Relaxed surfaces of CaZnPbAs2 (R3m)

Miller indices refer to the conventional cell with roughly a = 4.2 Å, c = 24.6 Å. A slab's termination, or an adsorbate's site, needn't be the most stable one. Unless it was free, the lattice is the bulk crystal's, which may come from another functional.

A (0001) slab (4 As, 2 Ca, 2 Pb and 2 Zn atoms), relaxed in r2SCAN+rVV10 with the first 4 atoms held:
10
Lattice="4.1514 0 0 -2.0757 3.5952 0 0 0 29.1517" pbc="T T F"
As 0 0 11.666
Pb 0 2.397 13.147
Zn 0 2.397 16.005
As 2.076 1.198 16.478
Zn 0 0 7.585
As 0 2.397 7.941
Ca 2.076 1.198 9.878
Ca 0 0 18.373
As 0 2.397 20.154
Pb 2.076 1.198 21.663

A (1 0 -1 10) slab (12 As, 6 Ca, 6 Pb and 6 Zn atoms), relaxed in r2SCAN+rVV10 with the first 12 atoms held:
30
Lattice="4.1514 0 0 0 14.6896 0 0 0 27.5493" pbc="T T F"
As 0 3.817 11.723
Pb 0 12.669 11.668
As 2.076 10.835 12.183
Ca 0 8.824 12.947
Zn 0 5.499 13.495
Pb 2.076 0.913 13.747
As 2.076 6.75 13.802
As 0 13.768 14.262
Ca 2.076 11.758 15.026
Zn 2.076 8.432 15.574
Pb 0 3.846 15.827
As 0 9.683 15.881
Pb 0 6.773 7.458
As 2.076 4.975 7.954
Ca 0 3.195 8.752
As 2.076 1.043 9.42
Pb 2.076 9.735 9.55
Zn 0 0.088 9.951
As 0 7.926 10.142
Ca 2.076 5.908 10.765
Zn 2.076 2.592 11.37
As 2.076 2.024 16.305
Ca 0 14.677 17.149
Zn 0 11.417 17.58
Pb 2.076 6.7 17.838
As 2.076 12.562 17.984
As 0 4.983 18.438
Ca 2.076 2.824 19.199
Zn 2.076 14.407 19.611
As 0 0.927 19.974

A (10-17) slab (12 As, 6 Ca, 6 Pb and 6 Zn atoms), relaxed in r2SCAN+rVV10 with the first 10 atoms held:
30
Lattice="4.1514 0 0 -2.0757 11.939 0 0 0 28.8809" pbc="T T F"
Pb 2.076 1.484 12.626
As 2.076 11.527 12.814
Zn 0 6.044 13.176
Ca 0 9.414 13.216
As 2.076 7.222 13.696
Pb 0 4.01 15.184
As 2.076 2.114 15.372
Zn 2.076 8.57 15.734
Ca 0 0.001 15.774
As 0 9.748 16.255
Pb 0 8.265 7.398
As 2.076 6.423 7.66
Ca 0 4.514 8.131
As 2.076 2.288 8.442
Zn 0 1.239 8.84
Pb 2.076 10.78 10.122
As 0 8.973 10.247
Zn 2.076 3.529 10.586
Ca 2.076 6.854 10.605
As 0 4.674 11.166
Pb 2.076 6.586 17.694
As 0 4.724 17.886
Zn 0 11.236 18.21
Ca 2.076 2.595 18.335
As 0 0.387 18.786
Pb 0 9.094 20.154
As 2.076 7.287 20.453
Zn 0 1.905 20.728
Ca 0 5.044 20.853
As 2.076 3.015 21.303
